Relaxed point defects in Li2GeSe2S (Cmc21)

Each is one defect in a periodic cell, named by the atoms that it adds and removes. Nearby atoms may have rearranged, and its site needn't be the most stable one. Unless it was free, the lattice is the bulk crystal's, which may come from another functional.

One S vacancy (Ge12Li24S11Se24, charge +2), loosely relaxed in r2SCAN+rVV10:
71
Lattice="12.3 0 0 0 0 12.4512 6.15 -10.4841 6.2256" pbc="T T T"
S 12.286 -2.477 2.336
Se 4.249 -2.223 2.307
Se 8.109 -2.175 2.332
Li 1.995 -1.298 2.995
Ge 6.163 -1.188 3.043
Ge 12.295 -4.632 3.131
Li 10.335 -1.25 3.067
Li 4.075 -4.53 3.237
Li 8.233 -4.53 3.171
S 6.159 -7.992 5.416
S 6.144 -1.102 5.381
S 12.286 -4.581 5.465
Se 1.969 -1.462 5.516
Se 10.356 -8.324 5.637
Se 14.237 -8.335 5.621
Se 8.131 -4.767 5.637
Se 10.354 -1.419 5.568
Se 4.17 -4.773 5.694
Ge 6.16 -5.806 6.113
Ge 12.296 -9.404 6.241
Li 14.226 -5.892 6.238
Ge 12.31 -2.432 6.226
Li 8.161 -9.342 6.289
Li 16.444 -9.342 6.27
Li 10.348 -5.877 6.254
Li 4.212 -2.338 6.302
Li 8.09 -2.338 6.273
S 6.176 -6.01 8.44
S 12.291 -9.497 8.544
S 12.312 -2.393 8.553
Ge 6.153 -8.198 8.764
Se 10.351 -5.578 8.774
Se 14.242 -5.583 8.756
Se 4.173 -2.119 8.797
Se 8.106 -2.123 8.768
Se 16.462 -9.168 8.943
Se 8.128 -9.19 8.968
Li 4.238 -4.595 9.121
Li 10.465 -8.025 9.234
Li 14.118 -8.023 9.227
Li 8.073 -4.579 9.174
Ge 6.145 -1.067 9.337
Li 1.933 -0.981 9.343
Li 10.365 -1.005 9.303
Ge 12.302 -4.523 9.375
S 6.143 -1.048 11.647
Se 10.376 -8.352 11.744
Se 14.212 -8.35 11.734
Se 4.2 -5.178 11.68
Se 8.079 -5.126 11.72
S 12.3 -4.483 11.688
Se 10.373 -1.268 11.828
Se 1.927 -1.271 11.863
Li 4.137 -2.467 12.187
Li 8.157 -2.431 12.226
Li 8.26 -9.558 12.358
Li 16.345 -9.507 12.376
Ge 12.295 -9.43 12.385
Li 10.444 -5.924 12.479
Li 14.14 -5.929 12.497
Ge 12.292 -2.345 12.472
Ge 6.129 -5.423 12.774
S 12.3 -9.431 14.721
Se 8.095 -9 14.8
Se 16.508 -9.007 14.822
Se 10.361 -5.685 14.946
S 6.14 -5.754 14.992
Se 14.252 -5.656 14.958
Ge 6.155 -8.048 15.521
Li 10.376 -8.112 15.586
Li 14.222 -8.097 15.568

One S vacancy (Ge12Li24S11Se24, charge -2), relaxed in r2SCAN+rVV10:
71
Lattice="12.3 0 0 0 0 12.4512 6.15 -10.4841 6.2256" pbc="T T T"
S 12.303 -2.427 2.313
Se 4.19 -2.138 2.398
Se 8.101 -2.143 2.411
Li 4.21 -4.619 2.992
Li 8.097 -4.618 3.015
Ge 12.302 -4.588 3.07
Ge 6.145 -1.135 3.052
Li 1.964 -1.03 3.066
Li 10.335 -1.031 3.064
S 12.303 -4.492 5.413
S 6.135 -1.076 5.4
S 6.148 -7.997 5.5
Se 4.18 -4.778 5.487
Se 8.126 -4.789 5.503
Se 10.353 -8.358 5.553
Se 14.247 -8.353 5.562
Se 10.362 -1.261 5.608
Se 1.928 -1.246 5.609
Ge 12.299 -9.399 6.2
Li 10.328 -5.868 6.156
Li 14.281 -5.86 6.157
Ge 6.147 -5.785 6.187
Li 4.154 -2.378 6.219
Li 8.122 -2.382 6.206
Ge 12.299 -2.336 6.211
Li 8.09 -9.334 6.377
Li 16.51 -9.334 6.377
S 6.146 -5.834 8.42
S 12.294 -9.444 8.523
S 12.299 -2.423 8.541
Se 10.36 -5.632 8.668
Se 14.253 -5.624 8.67
Se 8.101 -2.186 8.735
Se 8.061 -9.084 8.836
Se 16.539 -9.084 8.834
Se 4.2 -2.197 8.751
Li 10.302 -8.128 9.279
Li 14.293 -8.129 9.25
Ge 12.304 -4.593 9.294
Ge 6.15 -1.131 9.335
Li 1.966 -1.041 9.302
Li 10.335 -1.041 9.316
Li 4.256 -4.682 9.416
Li 8.049 -4.676 9.388
Ge 6.147 -7.861 9.705
S 12.304 -4.504 11.628
S 6.155 -1.08 11.656
Se 10.373 -8.318 11.815
Se 14.223 -8.333 11.788
Se 8.014 -5.122 11.829
Se 1.967 -1.317 11.83
Se 10.342 -1.314 11.846
Se 4.296 -5.13 11.856
Li 7.992 -9.188 12.328
Li 16.585 -9.208 12.335
Li 14.274 -5.851 12.341
Li 10.329 -5.832 12.344
Li 4.217 -2.635 12.323
Li 8.09 -2.637 12.335
Ge 12.298 -9.4 12.414
Ge 12.307 -2.351 12.427
Ge 6.162 -6.584 12.475
S 12.299 -9.471 14.752
Se 8.053 -9.087 14.884
Se 16.542 -9.088 14.889
S 6.157 -5.897 14.931
Se 10.369 -5.631 14.877
Se 14.232 -5.635 14.874
Li 10.321 -8.112 15.475
Li 14.276 -8.112 15.483
Ge 6.149 -7.985 15.649

One S vacancy (Ge12Li24S11Se24, charge +1, atomic moments summing to 0.6 μB), loosely relaxed in r2SCAN+rVV10:
71
Lattice="12.3 0 0 0 0 12.4512 6.15 -10.4841 6.2256" pbc="T T T"
S 12.283 -2.457 2.329
Se 4.235 -2.194 2.312
Se 8.121 -2.149 2.384
Li 1.987 -1.229 3.034
Ge 6.154 -1.167 3.05
Li 8.176 -4.562 3.101
Ge 12.283 -4.63 3.113
Li 10.347 -1.153 3.104
Li 4.108 -4.542 3.186
S 12.26 -4.606 5.45
S 6.133 -1.114 5.386
Se 1.985 -1.529 5.545
Se 10.345 -8.375 5.579
Se 14.264 -8.374 5.619
Se 4.2 -4.88 5.64
Se 8.131 -4.904 5.561
Se 10.346 -1.445 5.598
S 6.157 -8.151 6.063
Ge 12.298 -9.422 6.208
Li 14.225 -5.903 6.196
Li 8.08 -2.455 6.184
Ge 12.303 -2.46 6.231
Ge 6.174 -5.852 6.273
Li 10.341 -5.929 6.262
Li 4.229 -2.444 6.279
Li 8.344 -9.433 6.651
Li 16.268 -9.44 6.678
Ge 6.167 -8.159 8.423
S 12.284 -9.486 8.518
S 6.198 -5.893 8.559
S 12.3 -2.405 8.56
Se 14.236 -5.596 8.72
Se 8.112 -2.123 8.683
Se 10.357 -5.613 8.779
Se 4.175 -2.119 8.766
Li 4.217 -4.588 9.134
Se 8.088 -9.113 9.242
Li 14.15 -8.052 9.196
Li 8.116 -4.547 9.212
Se 16.528 -9.047 9.271
Li 10.44 -8.064 9.278
Ge 6.159 -1.098 9.318
Li 1.945 -0.92 9.273
Li 10.336 -0.944 9.25
Ge 12.304 -4.536 9.36
S 6.169 -1.084 11.638
Se 14.189 -8.353 11.727
Se 4.163 -5.063 11.655
Se 8.093 -4.99 11.71
S 12.306 -4.459 11.676
Se 10.378 -8.366 11.795
Se 1.911 -1.216 11.831
Se 10.384 -1.209 11.815
Li 8.127 -9.521 12.034
Li 16.469 -9.428 12.072
Li 4.11 -2.431 12.178
Li 8.2 -2.399 12.288
Ge 12.298 -9.442 12.412
Li 10.422 -5.903 12.443
Li 14.162 -5.921 12.495
Ge 12.293 -2.313 12.461
Ge 6.114 -5.256 12.743
Se 8.079 -9.005 14.592
Se 16.502 -9.014 14.626
S 12.316 -9.447 14.743
S 6.121 -5.716 14.889
Se 10.354 -5.686 14.921
Se 14.243 -5.664 14.967
Li 10.312 -8.162 15.494
Ge 6.145 -8.071 15.451
Li 14.294 -8.147 15.537

One Li vacancy (Ge12Li23S12Se24, charge -1), relaxed in r2SCAN+rVV10:
71
Lattice="12.3 0 0 0 0 12.4512 6.15 -10.4841 6.2256" pbc="T T T"
S 12.259 -2.489 2.315
Se 8.115 -2.18 2.5
Se 4.22 -2.137 2.461
Li 1.93 -1.02 2.893
Li 4.208 -4.594 3.059
Li 8.137 -4.639 3.102
Ge 12.294 -4.623 3.107
Ge 6.168 -1.118 3.103
Li 10.355 -1.089 3.078
S 6.331 -8.035 5.439
S 12.271 -4.548 5.436
S 6.143 -1.049 5.439
Se 1.945 -1.366 5.465
Se 14.251 -8.35 5.557
Se 4.211 -4.859 5.557
Se 8.099 -4.797 5.616
Se 10.372 -1.324 5.604
Se 10.252 -8.538 5.747
Li 10.303 -6.002 6.13
Ge 12.31 -9.389 6.213
Li 16.613 -9.362 6.162
Ge 6.163 -5.902 6.198
Li 14.252 -5.892 6.161
Li 4.179 -2.396 6.193
Li 8.107 -2.357 6.186
Ge 12.322 -2.381 6.201
Se 8.048 -9.03 8.53
S 6.096 -5.914 8.531
S 12.356 -2.443 8.536
S 12.382 -9.458 8.558
Se 16.49 -9.119 8.694
Se 14.253 -5.656 8.68
Se 10.368 -5.639 8.663
Se 4.17 -2.131 8.716
Se 8.089 -2.135 8.684
Li 10.344 -8.15 9.184
Ge 6.153 -8.077 9.317
Li 14.276 -8.096 9.346
Li 4.18 -4.591 9.314
Li 8.086 -4.62 9.252
Ge 12.309 -4.606 9.308
Ge 6.14 -1.112 9.336
Li 10.367 -1.111 9.308
Li 1.972 -1.037 9.46
S 12.31 -4.532 11.634
Se 10.345 -8.34 11.731
S 6.123 -8.015 11.669
S 6.189 -1.075 11.655
Se 8.107 -4.855 11.779
Se 4.216 -4.803 11.83
Se 10.319 -1.365 11.813
Se 14.232 -8.337 11.857
Se 1.859 -1.148 11.96
Li 8.083 -9.386 12.353
Ge 12.265 -9.376 12.442
Li 10.353 -5.897 12.422
Li 14.26 -5.861 12.409
Li 8.104 -2.42 12.436
Ge 12.3 -2.365 12.424
Li 4.119 -2.286 12.366
Li 16.503 -9.357 12.469
Ge 6.158 -5.873 12.45
S 12.253 -9.436 14.78
Se 8.096 -9.126 14.843
S 6.165 -5.925 14.773
Se 14.252 -5.641 14.924
Se 16.527 -9.121 14.975
Se 10.375 -5.74 14.953
Li 14.243 -8.11 15.502
Ge 6.187 -8.078 15.596
Li 10.293 -8.177 15.709

One Ge vacancy (Ge11Li24S12Se24, charge -4), relaxed in r2SCAN+rVV10:
71
Lattice="12.3 0 0 0 0 12.4512 6.15 -10.4841 6.2256" pbc="T T T"
S 12.361 -2.517 2.329
Se 4.38 -2.376 2.371
Se 8.233 -1.934 2.637
Li 4.131 -4.827 2.973
Ge 12.248 -4.706 3.021
Li 8.104 -4.438 3.061
Li 2.182 -1.332 3.089
Li 10.568 -0.718 3.121
Ge 6.139 -1.136 3.181
S 12.271 -4.6 5.392
S 5.965 -1.029 5.446
Se 10.222 -8.367 5.509
S 6.218 -7.986 5.492
Se 4.179 -4.891 5.503
Se 8.082 -4.68 5.53
Se 10.47 -1.227 5.62
Se 2.048 -1.496 5.692
Se 14.151 -8.301 5.813
Li 8.077 -2.21 6.113
Li 10.225 -5.871 6.152
Ge 12.324 -2.427 6.196
Ge 12.136 -9.392 6.256
Ge 6.184 -5.776 6.336
Li 14.266 -5.779 6.317
Li 4.239 -2.547 6.357
Li 8.083 -9.445 6.548
Li 16.538 -9.199 6.69
S 12.036 -9.478 8.546
S 6.258 -6.013 8.469
S 12.2 -2.477 8.546
Li 14.109 -8.15 8.574
Se 10.308 -5.729 8.697
Se 8.153 -2.103 8.697
Se 7.84 -9.514 8.92
Se 14.23 -5.596 8.851
Se 4.29 -2.27 8.874
Se 16.42 -8.75 9.173
Li 1.962 -1.148 9.17
Li 9.943 -8.331 9.343
Li 8.003 -4.615 9.305
Ge 12.205 -4.613 9.352
Ge 6.204 -1.081 9.391
Li 10.327 -0.954 9.356
Li 4.446 -4.817 9.467
Se 14.632 -8.781 11.043
Li 8.069 -9.381 11.443
S 6.309 -7.812 11.616
S 12.202 -4.51 11.673
Se 1.944 -1.334 11.715
S 6.196 -1.046 11.739
Li 14.418 -6.271 11.801
Se 10.38 -8.258 11.88
Se 8.012 -4.552 11.891
Se 10.43 -1.152 11.926
Se 4.191 -4.857 12.015
Li 4.2 -2.389 12.301
Ge 12.496 -9.208 12.351
Li 16.82 -9.14 12.38
Li 10.162 -5.804 12.355
Ge 12.334 -2.354 12.457
Ge 6.218 -5.914 12.553
Li 8.193 -2.196 12.618
Se 14.107 -5.829 14.722
Se 7.976 -9.198 14.758
S 12.293 -9.462 14.909
Se 16.452 -8.988 14.924
S 6.248 -5.898 14.917
Se 10.248 -5.675 14.92
Li 10.231 -8.23 15.371
Ge 6.179 -8.069 15.636
Li 14.198 -8.151 15.751

One interstitial S atom (Ge12Li24S13Se24, charge -2), loosely relaxed in r2SCAN+rVV10:
73
Lattice="12.3 0 0 0 0 12.4512 6.15 -10.4841 6.2256" pbc="T T T"
S 12.286 -2.652 2.392
Se 7.999 -2.142 2.361
Se 4.067 -2.032 2.533
Li 1.658 -0.729 3.036
Ge 12.429 -4.792 3.089
Li 4.087 -4.526 3.147
Ge 6.087 -1.108 3.113
Li 10.259 -1.397 3.163
Se 8.113 -4.735 5.193
S 6.165 -7.929 5.435
Se 14.151 -8.329 5.496
S 12.498 -4.617 5.455
Se 1.902 -1.252 5.528
S 6.187 -1.062 5.454
Se 4.213 -4.755 5.638
Se 10.316 -1.468 5.634
Se 10.201 -8.379 5.775
Li 10.328 -5.773 6.007
Ge 6.27 -5.723 6.149
Ge 12.234 -9.364 6.221
Li 8.088 -2.487 6.246
Ge 12.34 -2.429 6.178
Li 4.14 -2.286 6.171
Li 16.397 -9.181 6.604
Li 14.551 -6.058 6.585
Li 7.811 -9.452 6.793
Se 17.858 -10.213 8.361
S 6.628 -5.737 8.355
S 12.364 -9.433 8.545
S 16.25 -7.384 8.474
Se 10.156 -5.305 8.543
S 12.382 -2.306 8.521
Se 4.137 -2.188 8.701
Se 8.059 -2.07 8.729
Se 14.034 -5.614 9.003
Li 4.328 -4.935 8.97
Li 10.599 -7.729 9.058
Se 8.345 -8.65 9.233
Ge 5.998 -8.022 9.181
Ge 12.109 -4.425 9.341
Ge 6.059 -1.104 9.332
Li 10.388 -1.141 9.337
Li 1.99 -0.946 9.33
Li 14.274 -8.181 9.416
Li 8.131 -4.408 9.569
Se 10.545 -8.294 11.643
S 5.869 -8.015 11.604
Se 4.242 -4.67 11.621
S 12.123 -4.499 11.675
S 6.027 -1.043 11.663
Se 10.246 -1.339 11.824
Se 14.427 -8.463 11.88
Se 1.804 -1.28 11.86
Li 8.061 -9.144 11.958
Li 14.266 -5.835 12.011
Se 8.075 -4.956 12.002
Li 7.999 -2.409 12.316
Ge 5.994 -5.925 12.415
Ge 12.389 -9.375 12.452
Li 10.343 -5.987 12.55
Ge 12.175 -2.389 12.522
Li 4.049 -2.318 12.478
Li 16.574 -9.548 12.572
Se 8.081 -9.008 14.693
S 5.945 -5.934 14.74
Se 14.354 -5.755 14.733
S 12.223 -9.438 14.785
Se 16.549 -9.209 15.023
Se 10.445 -5.867 15.045
Li 8.085 -4.691 15.072
Li 14.273 -8.164 15.423
Ge 6.17 -8.06 15.581
Li 10.248 -8.245 15.717

One interstitial S atom (Ge12Li24S13Se24, charge -3, atomic moments summing to 0.6 μB), loosely relaxed in r2SCAN+rVV10:
73
Lattice="12.3 0 0 0 0 12.4512 6.15 -10.4841 6.2256" pbc="T T T"
Se 8.047 -2.126 2.401
Se 4.09 -2.075 2.486
S 12.381 -2.753 2.552
Li 4.073 -4.582 3.12
Ge 6.091 -1.122 3.086
Li 1.673 -0.811 3.06
Ge 12.466 -4.835 3.235
Li 10.404 -1.491 3.185
Se 8.102 -4.76 5.233
S 6.175 -7.952 5.418
S 6.132 -1.039 5.432
Se 14.113 -8.273 5.474
Se 4.204 -4.778 5.619
S 12.507 -4.694 5.634
Se 1.91 -1.277 5.569
Se 10.355 -1.486 5.656
Se 10.217 -8.304 5.831
Li 10.317 -5.719 6.142
Li 8.061 -2.45 6.144
Ge 12.235 -9.348 6.21
Ge 6.244 -5.759 6.155
Ge 12.366 -2.492 6.233
Li 4.132 -2.324 6.175
Li 16.318 -9.278 6.534
Li 14.528 -6.046 6.628
Li 7.904 -9.451 6.767
Se 17.915 -10.333 8.19
S 16.202 -7.522 8.422
S 6.576 -5.794 8.374
S 12.355 -9.446 8.539
S 12.404 -2.336 8.544
Se 10.155 -5.275 8.641
Se 8.02 -2.078 8.62
Se 4.137 -2.244 8.696
Li 10.572 -7.727 8.956
Se 13.989 -5.687 9.044
Li 4.255 -5.066 9.032
Ge 6.008 -8.095 9.103
Se 8.356 -8.733 9.211
Li 10.368 -1.144 9.177
Li 2 -0.923 9.218
Ge 6.043 -1.124 9.29
Li 14.233 -8.178 9.462
Li 8.078 -4.396 9.547
Ge 12.115 -4.416 9.486
S 5.896 -8.002 11.576
Se 4.202 -4.71 11.647
Se 10.079 -1.225 11.595
S 6.01 -1.019 11.629
Se 10.588 -8.178 11.656
S 12.155 -4.272 11.741
Se 1.86 -1.121 11.701
Li 8.093 -9.121 11.912
Se 14.435 -8.463 11.922
Se 8.052 -4.913 11.992
Li 14.173 -5.773 12.132
Ge 12.38 -9.356 12.45
Ge 5.993 -5.919 12.424
Li 8.001 -2.362 12.355
Li 3.983 -2.285 12.401
Li 16.627 -9.541 12.521
Li 10.437 -5.822 12.568
Ge 12.111 -1.98 12.586
Se 8.117 -8.967 14.655
S 12.182 -9.445 14.775
S 5.993 -5.925 14.76
Se 14.344 -5.865 14.818
Se 16.583 -9.192 14.962
Se 10.475 -5.873 15.089
Li 8.139 -4.693 15.112
Li 14.283 -8.255 15.418
Ge 6.195 -8.064 15.563
Li 10.231 -8.219 15.762

One interstitial Se atom (Ge12Li24S12Se25, charge -2), loosely relaxed in r2SCAN+rVV10:
73
Lattice="12.3 0 0 0 0 12.4512 6.15 -10.4841 6.2256" pbc="T T T"
S 12.267 -2.44 2.4
Se 8.015 -2.202 2.541
Se 4.205 -2.09 2.561
Ge 12.271 -4.595 3.128
Li 10.272 -1.234 3.135
Li 1.907 -1.114 3.24
Ge 6.165 -0.994 3.185
Li 8.063 -4.582 3.35
Se 4.011 -5.689 4.757
Li 3.774 -3.109 5.032
S 6.374 -8.139 5.408
Se 10.388 -8.497 5.548
S 12.324 -4.571 5.468
S 6.1 -0.83 5.459
Se 10.177 -1.459 5.623
Se 14.253 -7.973 5.795
Se 8.057 -4.933 5.789
Se 1.896 -1.444 5.779
Li 10.35 -6.027 6.014
Li 16.59 -9.212 6.074
Li 8.143 -9.558 6.176
Ge 12.146 -2.423 6.246
Ge 12.416 -9.248 6.311
Ge 5.812 -5.452 6.27
Li 14.409 -5.52 6.428
Li 7.576 -2.554 6.402
Se 5.064 -3.416 7.144
S 12.335 -9.339 8.632
S 5.867 -6.099 8.583
Se 10.409 -5.727 8.566
S 12.146 -2.47 8.578
Se 16.54 -9.347 8.661
Se 8.143 -9.212 8.732
Li 7.943 -4.691 8.831
Se 8.185 -2.099 8.77
Li 1.909 -1.188 8.877
Se 14.333 -5.466 8.956
Li 14.403 -8.051 9.196
Ge 6.132 -8.209 9.301
Li 10.329 -8.088 9.422
Ge 12.233 -4.608 9.38
Li 4.299 -4.231 9.446
Li 10.336 -1.051 9.462
Ge 6.348 -0.936 9.522
Se 4.181 -1.667 9.765
Se 8.146 -4.967 11.512
S 6.143 -8.147 11.646
S 12.107 -4.527 11.696
Se 1.937 -1.535 11.716
Se 14.412 -8.219 11.756
S 6.705 -0.86 11.826
Se 10.478 -8.163 11.934
Se 10.285 -1.301 11.943
Li 14.25 -5.719 12.097
Se 4.372 -4.786 12.064
Li 8.202 -9.364 12.317
Li 4.485 -2.161 12.321
Ge 6.309 -6.004 12.432
Li 16.508 -9.468 12.455
Ge 12.47 -9.2 12.471
Li 8.243 -2.634 12.503
Ge 12.245 -2.355 12.481
Li 10.244 -5.786 12.6
S 6.422 -6.063 14.713
Se 14.114 -5.622 14.702
S 12.558 -9.293 14.816
Se 8.194 -9.214 14.828
Li 4.316 -4.723 14.786
Se 16.586 -9.159 14.94
Se 10.265 -5.618 15.094
Li 10.432 -8.18 15.473
Ge 6.286 -8.219 15.656
Li 14.533 -7.915 15.733

One interstitial Se atom (Ge12Li24S12Se25, charge -1, atomic moments summing to 0.6 μB), relaxed in r2SCAN+rVV10:
73
Lattice="12.3 0 0 0 0 12.4512 6.15 -10.4841 6.2256" pbc="T T T"
S 12.33 -2.417 2.368
Se 4.164 -2.088 2.491
Se 8.006 -2.145 2.507
Ge 12.319 -4.571 3.12
Li 10.302 -1.235 3.124
Ge 6.116 -1.002 3.143
Li 1.918 -1.097 3.283
Li 8.088 -4.497 3.353
Se 4.038 -5.557 4.758
Li 3.787 -2.935 5.012
S 5.944 -0.879 5.429
Se 10.382 -8.439 5.526
S 6.344 -8.03 5.481
S 12.415 -4.551 5.458
Se 10.197 -1.477 5.616
Se 14.262 -8.021 5.78
Se 8.057 -4.85 5.79
Se 1.896 -1.364 5.814
Li 10.376 -5.945 5.973
Li 16.571 -9.218 6.141
Li 8.175 -9.512 6.22
Ge 5.925 -5.71 6.23
Ge 12.176 -2.415 6.241
Ge 12.386 -9.236 6.299
Li 7.499 -2.515 6.374
Li 14.486 -5.518 6.47
Se 4.857 -3.591 7.171
S 12.295 -9.337 8.618
S 5.983 -6.145 8.602
Se 10.401 -5.731 8.555
S 12.166 -2.493 8.571
Se 16.579 -9.333 8.707
Se 8.164 -2.094 8.73
Se 8.194 -9.237 8.75
Li 8.014 -4.702 8.911
Se 14.284 -5.568 8.989
Li 1.842 -1.137 8.998
Li 14.381 -8.133 9.22
Se 4.273 -1.905 9.292
Ge 6.198 -8.242 9.351
Ge 12.219 -4.624 9.389
Li 10.354 -1.053 9.422
Li 10.328 -8.067 9.461
Li 4.297 -4.547 9.496
Ge 6.351 -0.925 9.492
Se 8.159 -4.922 11.55
Se 1.95 -1.469 11.646
S 6.188 -8.144 11.695
S 12.138 -4.511 11.707
Se 14.393 -8.361 11.761
S 6.492 -0.901 11.797
Se 10.342 -1.272 11.915
Se 10.467 -8.124 11.976
Li 14.23 -5.841 12.074
Se 4.351 -4.842 12.055
Li 4.36 -2.242 12.263
Li 8.222 -9.323 12.431
Ge 6.329 -5.989 12.436
Li 16.544 -9.503 12.493
Ge 12.413 -9.255 12.472
Li 8.225 -2.54 12.456
Ge 12.298 -2.344 12.461
Li 10.265 -5.735 12.637
S 6.438 -6.001 14.732
Se 14.137 -5.638 14.686
S 12.506 -9.302 14.825
Li 4.304 -4.685 14.771
Se 8.193 -9.169 14.948
Se 16.594 -9.107 14.984
Se 10.283 -5.549 15.121
Li 10.442 -8.086 15.461
Ge 6.275 -8.12 15.661
Li 14.469 -7.927 15.716

One interstitial Li atom (Ge12Li25S12Se24, charge +1), relaxed in r2SCAN+rVV10:
73
Lattice="12.3 0 0 0 0 12.4512 6.15 -10.4841 6.2256" pbc="T T T"
S 12.282 -2.43 2.293
Se 8.137 -2.202 2.544
Se 4.252 -2.131 2.454
Li 8.128 -4.698 3.006
Li 1.972 -1.13 3.002
Li 4.225 -4.553 3.112
Ge 12.198 -4.563 3.095
Ge 6.198 -1.125 3.126
Li 10.333 -1.082 3.09
S 6.203 -8.04 5.443
S 12.026 -4.478 5.41
S 6.192 -1.051 5.449
Se 1.982 -1.443 5.516
Se 10.468 -8.311 5.594
Se 14.345 -8.342 5.575
Se 4.299 -4.891 5.637
Se 8.238 -4.88 5.55
Se 10.389 -1.2 5.615
Li 14.044 -5.771 5.752
Li 16.576 -9.612 5.965
Li 8.176 -2.377 6.104
Li 8.182 -9.33 6.194
Ge 6.307 -5.883 6.195
Li 4.235 -2.389 6.248
Ge 12.291 -2.347 6.194
Ge 12.385 -9.386 6.253
Li 10.338 -5.962 6.427
Li 16.042 -7.044 7.179
S 6.105 -5.962 8.533
Se 14.235 -5.627 8.482
S 12.331 -2.453 8.525
S 12.394 -9.449 8.568
Se 16.524 -9.105 8.59
Se 8.075 -2.169 8.632
Se 8.143 -9.123 8.71
Se 4.192 -2.123 8.748
Se 10.364 -5.654 8.895
Li 10.346 -1.197 9.227
Li 10.428 -8.154 9.341
Ge 6.194 -8.116 9.341
Li 4.137 -4.569 9.334
Li 8.049 -4.575 9.327
Ge 12.352 -4.59 9.328
Li 1.952 -1.076 9.345
Ge 6.168 -1.111 9.335
Li 14.262 -8.048 9.421
S 12.494 -4.568 11.648
S 6.131 -8.065 11.656
Se 10.321 -1.554 11.718
S 6.226 -1.039 11.67
Se 10.35 -8.394 11.83
Se 4.162 -4.873 11.828
Se 8.051 -4.862 11.812
Se 1.941 -1.296 11.849
Se 14.243 -8.281 11.892
Li 10.417 -5.873 12.163
Li 8.1 -9.466 12.389
Ge 6.12 -5.905 12.441
Li 4.22 -2.375 12.378
Ge 12.323 -2.417 12.42
Ge 12.307 -9.388 12.474
Li 16.476 -9.294 12.534
Li 8.087 -2.452 12.511
Li 14.316 -5.893 12.678
Se 10.369 -5.655 14.726
S 12.31 -9.442 14.796
S 6.107 -5.961 14.774
Se 8.127 -9.125 14.905
Se 16.525 -9.184 15.037
Se 14.231 -5.592 15.178
Li 10.373 -8.058 15.52
Li 14.264 -8.109 15.487
Ge 6.183 -8.108 15.552

One interstitial Ge atom (Ge13Li24S12Se24, charge +2), relaxed in r2SCAN+rVV10:
73
Lattice="12.3 0 0 0 0 12.4512 6.15 -10.4841 6.2256" pbc="T T T"
Se 4.123 -1.806 2.245
S 12.246 -2.452 2.316
Li 4.204 -4.306 2.765
Se 7.961 -2.299 2.77
Li 10.235 -1.212 2.994
Li 8.09 -4.808 3.145
Ge 12.168 -4.586 3.095
Li 1.865 -1.183 3.201
Ge 6.061 -1.065 3.195
Li 14.329 -5.5 5.212
S 12.133 -4.538 5.425
Se 14.235 -8.172 5.515
S 6.175 -7.976 5.475
Se 4.457 -4.615 5.451
Se 10.455 -1.238 5.532
S 6.071 -1.017 5.517
Se 8.325 -4.904 5.664
Se 2.038 -1.477 5.665
Se 10.377 -8.467 5.758
Li 8.144 -2.345 5.824
Ge 6.311 -5.801 6.188
Ge 12.309 -2.399 6.212
Li 8.038 -9.409 6.384
Ge 12.378 -9.395 6.365
Li 10.44 -6.047 6.367
Li 4.232 -2.361 6.574
Ge 15.798 -7.061 7.173
S 6.11 -5.933 8.54
S 12.33 -2.524 8.541
Se 8.084 -2.085 8.468
S 12.545 -9.396 8.65
Se 16.421 -9.127 8.635
Se 10.378 -5.734 8.825
Se 14.39 -5.647 8.798
Se 8.01 -9.199 8.874
Se 4.241 -2.1 9.067
Li 10.413 -8.24 9.232
Li 8.113 -4.511 9.24
Li 1.91 -1.012 9.246
Ge 6.103 -8.07 9.397
Ge 12.304 -4.647 9.354
Li 10.328 -1.37 9.352
Ge 6.265 -1.057 9.402
Li 4.299 -4.547 9.551
Li 14.324 -8.054 9.723
S 5.988 -8.032 11.701
S 12.384 -4.583 11.672
S 6.481 -0.995 11.734
Se 10.349 -8.345 11.771
Se 8.028 -4.875 11.756
Se 1.798 -1.271 11.769
Se 10.193 -1.59 11.855
Se 4.174 -4.745 12.033
Li 4.261 -2.162 12.082
Se 14.267 -8.33 12.157
Li 8.058 -9.408 12.278
Li 10.334 -5.874 12.253
Ge 12.25 -2.425 12.44
Ge 6.114 -5.884 12.488
Ge 12.225 -9.367 12.553
Li 14.282 -5.832 12.577
Li 16.487 -9.444 12.697
Li 8.077 -2.598 12.754
Se 8.155 -9.05 14.841
S 6.061 -5.978 14.807
Se 10.335 -5.718 14.802
S 12.223 -9.4 14.877
Li 14.337 -8.089 14.935
Se 14.236 -5.536 15.096
Se 16.582 -9.309 15.205
Ge 6.219 -8.108 15.591
Li 10.322 -8.076 15.716
Li 16.466 -9.59 17.889
